Relaxed structures from a DFT study of atomic Ni adsorbed on Al/Ni-terminated NiAl(110) precovered with 7.5 Al(CH3) per nm²

They can include metastable forms and reference structures, such as a clean host or a free molecule. Learned potentials proposed many of the starting structures, and made any amorphous part.

A slab (Al39C7H21Ni33), relaxed in rev-vdW-DF2 with the first 32 atoms held:
100
Lattice="9.9787 0 0 -3.3262 9.408 0 0 0 25" pbc="T T F"
Ni 0 0 6
Al 2.495 0 6
Ni 4.989 0 6
Al 7.484 0 6
Al -0.832 2.352 6
Ni 1.663 2.352 6
Al 4.158 2.352 6
Ni 6.652 2.352 6
Ni -1.663 4.704 6
Al 0.832 4.704 6
Ni 3.326 4.704 6
Al 5.821 4.704 6
Al -2.495 7.056 6
Ni 0 7.056 6
Al 2.495 7.056 6
Ni 4.989 7.056 6
Al 0.832 1.176 8.037
Ni 3.326 1.176 8.037
Al 5.821 1.176 8.037
Ni 8.316 1.176 8.037
Ni 0 3.528 8.037
Al 2.495 3.528 8.037
Ni 4.989 3.528 8.037
Al 7.484 3.528 8.037
Al -0.832 5.88 8.037
Ni 1.663 5.88 8.037
Al 4.158 5.88 8.037
Ni 6.653 5.88 8.037
Ni -1.663 8.232 8.037
Al 0.832 8.232 8.037
Ni 3.326 8.232 8.037
Al 5.821 8.232 8.037
Al 4.16 2.357 10.004
Ni 3.334 4.722 10.044
Ni 9.971 0.005 10.068
Ni 6.663 2.336 10.073
Ni 1.642 2.371 10.058
Al 9.14 2.361 10.076
Ni -1.653 4.715 10.08
Al 0.839 4.728 10.079
Al 5.84 4.716 10.055
Ni 4.982 7.041 10.061
Ni -0.018 7.058 10.077
Al 2.475 7.056 10.08
Al 7.476 7.058 10.097
Al -0.854 9.399 10.055
Ni 1.666 9.405 10.079
Al 4.144 9.395 10.079
Ni 3.338 1.206 11.957
Ni 4.984 3.509 11.972
Al 5.807 8.171 12.04
Ni 8.261 1.168 12.117
Al 0.833 1.271 12.084
Al 2.563 3.513 12.086
Al 7.49 3.513 12.105
Ni -0.002 3.608 12.129
Al -0.869 5.915 12.122
Al 4.115 5.896 12.093
Al 0.755 8.278 12.112
Al 5.772 1.219 12.19
Ni 6.617 5.802 12.224
Ni 1.63 5.902 12.207
Ni -1.664 8.299 12.186
Ni 3.215 8.251 12.155
Ni 0.012 0.03 13.901
Al 5.614 4.542 13.978
Al 0.952 4.609 14.046
Al 4.293 9.202 13.993
Al 2.423 0.394 14.061
Al -0.791 2.338 14.065
Al 2.366 7.14 14.081
Al 7.449 7.09 14.098
H 4.373 0.924 15.681
C 5.274 8.925 15.733
C 3.311 0.661 15.811
C 8.402 2.801 15.842
H 6.379 9.184 15.775
H 7.396 2.359 15.936
C 5.159 4.342 15.884
H 4.449 3.51 16.009
H 8.304 3.884 15.995
C 1.327 4.199 15.951
H -1.079 6.101 15.997
C -2.016 6.682 15.978
H 1.262 3.114 16.123
C 2.236 7.35 16.055
H 5.188 7.887 16.086
H 2.343 4.522 16.214
H 4.681 5.259 16.265
H 2.823 1.489 16.35
H 1.246 7.036 16.419
H 2.389 8.395 16.359
H 8.165 0.191 16.486
H 6.036 4.137 16.512
H 7.206 6.101 16.524
H -1.837 7.611 16.541
H -0.074 9.176 16.451
H 0.626 4.687 16.644
H 2.988 6.738 16.575
H 9.018 2.403 16.663

A slab (Al39C7H21Ni33), relaxed in rev-vdW-DF2 with the first 32 atoms held:
100
Lattice="9.9787 0 0 -3.3262 9.408 0 0 0 25" pbc="T T F"
Ni 0 0 6
Al 2.495 0 6
Ni 4.989 0 6
Al 7.484 0 6
Al -0.832 2.352 6
Ni 1.663 2.352 6
Al 4.158 2.352 6
Ni 6.652 2.352 6
Ni -1.663 4.704 6
Al 0.832 4.704 6
Ni 3.326 4.704 6
Al 5.821 4.704 6
Al -2.495 7.056 6
Ni 0 7.056 6
Al 2.495 7.056 6
Ni 4.989 7.056 6
Al 0.832 1.176 8.037
Ni 3.326 1.176 8.037
Al 5.821 1.176 8.037
Ni 8.316 1.176 8.037
Ni 0 3.528 8.037
Al 2.495 3.528 8.037
Ni 4.989 3.528 8.037
Al 7.484 3.528 8.037
Al -0.832 5.88 8.037
Ni 1.663 5.88 8.037
Al 4.158 5.88 8.037
Ni 6.653 5.88 8.037
Ni -1.663 8.232 8.037
Al 0.832 8.232 8.037
Ni 3.326 8.232 8.037
Al 5.821 8.232 8.037
Al 4.151 2.333 10.048
Ni 3.327 4.707 10.042
Al 5.828 4.703 10.004
Ni 4.967 7.04 10.04
Ni 0.004 0.028 10.073
Al 2.488 0.016 10.101
Ni 6.666 2.335 10.067
Al -0.832 2.371 10.075
Ni 1.654 2.36 10.089
Ni -1.651 4.718 10.06
Al 0.831 4.727 10.08
Al 2.47 7.041 10.077
Al -2.495 7.083 10.057
Ni -0.017 7.073 10.081
Ni 1.663 9.4 10.11
Al 4.144 9.396 10.072
Al 2.513 3.563 12.048
Ni 5.017 3.557 11.956
Ni 6.628 5.853 11.981
Al 5.76 8.184 12.007
Al 5.846 1.183 12.136
Ni 8.295 1.209 12.092
Al 0.859 1.257 12.127
Ni -0.055 3.606 12.139
Al 7.442 3.565 12.138
Al -0.871 5.909 12.128
Ni 3.22 8.167 12.133
Al 0.736 8.276 12.121
Ni 3.386 1.248 12.199
Al 4.18 5.844 12.155
Ni 1.633 5.912 12.214
Ni -1.727 8.224 12.187
Ni 6.602 9.392 13.893
Al 4.273 2.599 13.966
Al 0.96 4.59 14.044
Al 7.246 6.991 14.016
Al 4.229 9.237 13.951
Al 2.372 0.171 14.138
Al -0.807 2.327 14.068
Al 2.35 7.146 14.091
C 5.225 8.963 15.69
C 8.34 2.772 15.818
H 6.339 9.188 15.752
H 7.333 2.329 15.87
C 4.55 2.97 15.88
C 7.434 6.332 15.871
H 8.223 3.852 15.959
H 4.951 3.99 16.004
C 1.205 4.234 15.982
H -1.518 5.966 16.034
C 2.876 0.015 16.058
H 6.748 5.498 16.083
C 2.34 7.293 16.073
H 5.104 7.937 16.057
H 1.177 3.151 16.182
H 3.932 0.225 16.272
H 5.276 2.272 16.323
H 2.173 4.617 16.327
H 8.124 0.255 16.422
H 2.515 8.325 16.408
H -0.678 8.41 16.424
H 3.62 2.886 16.457
H 3.138 6.667 16.505
H 1.385 6.957 16.501
H 2.267 0.72 16.648
H 0.418 4.702 16.593
H 7.249 7.126 16.609
H 8.923 2.382 16.666

A slab (Al39C7H21Ni33), relaxed in rev-vdW-DF2 with the first 32 atoms held:
100
Lattice="9.9787 0 0 -3.3262 9.408 0 0 0 25" pbc="T T F"
Ni 0 0 6
Al 2.495 0 6
Ni 4.989 0 6
Al 7.484 0 6
Al -0.832 2.352 6
Ni 1.663 2.352 6
Al 4.158 2.352 6
Ni 6.652 2.352 6
Ni -1.663 4.704 6
Al 0.832 4.704 6
Ni 3.326 4.704 6
Al 5.821 4.704 6
Al -2.495 7.056 6
Ni 0 7.056 6
Al 2.495 7.056 6
Ni 4.989 7.056 6
Al 0.832 1.176 8.037
Ni 3.326 1.176 8.037
Al 5.821 1.176 8.037
Ni 8.316 1.176 8.037
Ni 0 3.528 8.037
Al 2.495 3.528 8.037
Ni 4.989 3.528 8.037
Al 7.484 3.528 8.037
Al -0.832 5.88 8.037
Ni 1.663 5.88 8.037
Al 4.158 5.88 8.037
Ni 6.653 5.88 8.037
Ni -1.663 8.232 8.037
Al 0.832 8.232 8.037
Ni 3.326 8.232 8.037
Al 5.821 8.232 8.037
Ni 6.631 2.333 10.046
Al 9.142 2.332 10
Al 0.839 4.718 10.036
Ni 8.287 4.694 10.023
Al 2.514 0.018 10.088
Ni 5.011 0.016 10.068
Ni 1.667 2.338 10.064
Al 4.149 2.36 10.091
Ni 3.328 4.722 10.09
Al 5.807 4.693 10.074
Ni 4.996 7.046 10.099
Al -2.49 7.064 10.072
Ni 0.012 7.073 10.097
Al 2.508 7.063 10.097
Ni -3.297 9.405 10.073
Al 4.165 9.387 10.059
Ni -0.012 3.48 11.931
Ni 8.354 1.173 11.994
Al -0.929 5.79 12.02
Al 5.811 1.208 12.107
Al 2.44 3.55 12.087
Al 7.533 3.452 12.068
Ni 1.64 5.819 12.124
Ni 6.6 5.874 12.12
Al 5.877 8.231 12.117
Ni -1.628 8.287 12.122
Al 0.924 8.288 12.066
Al 0.808 1.192 12.205
Ni 3.281 1.236 12.22
Ni 4.996 3.547 12.182
Al 4.128 5.897 12.158
Ni 3.425 8.278 12.214
Ni -0.013 6.947 13.753
Al 7.589 0.205 13.992
Al 0.437 4.601 14.035
Al 5.994 4.622 14.028
Al 4.019 2.51 14.076
Al -2.402 7.014 14.086
Al 2.391 7.121 14.101
Al -0.487 9.27 14.142
H 0.704 2.574 15.618
C 0.396 3.622 15.754
C 6.8 7.604 15.825
C 7.552 0.662 15.906
C 6.602 4.421 15.904
H 6.819 8.704 15.887
C 3.777 2.941 15.995
C 2.798 6.872 16.033
H 5.76 7.278 15.959
H 8.258 1.479 16.12
H 6.713 3.354 16.143
H -0.64 3.62 16.124
H 3.73 4.031 16.134
H 7.579 4.904 16.055
C -0.332 9.251 16.135
H 6.541 1 16.189
H 3.862 6.676 16.238
H 3.965 0.252 16.449
H 2.844 2.511 16.373
H 2.214 6.028 16.432
H 1.026 4.075 16.533
H -0.39 8.21 16.488
H 4.483 9.216 16.547
H 2.202 0.416 16.639
H 4.599 2.561 16.618
H 5.898 4.861 16.624
H 2.509 7.768 16.604
H 7.384 7.22 16.674
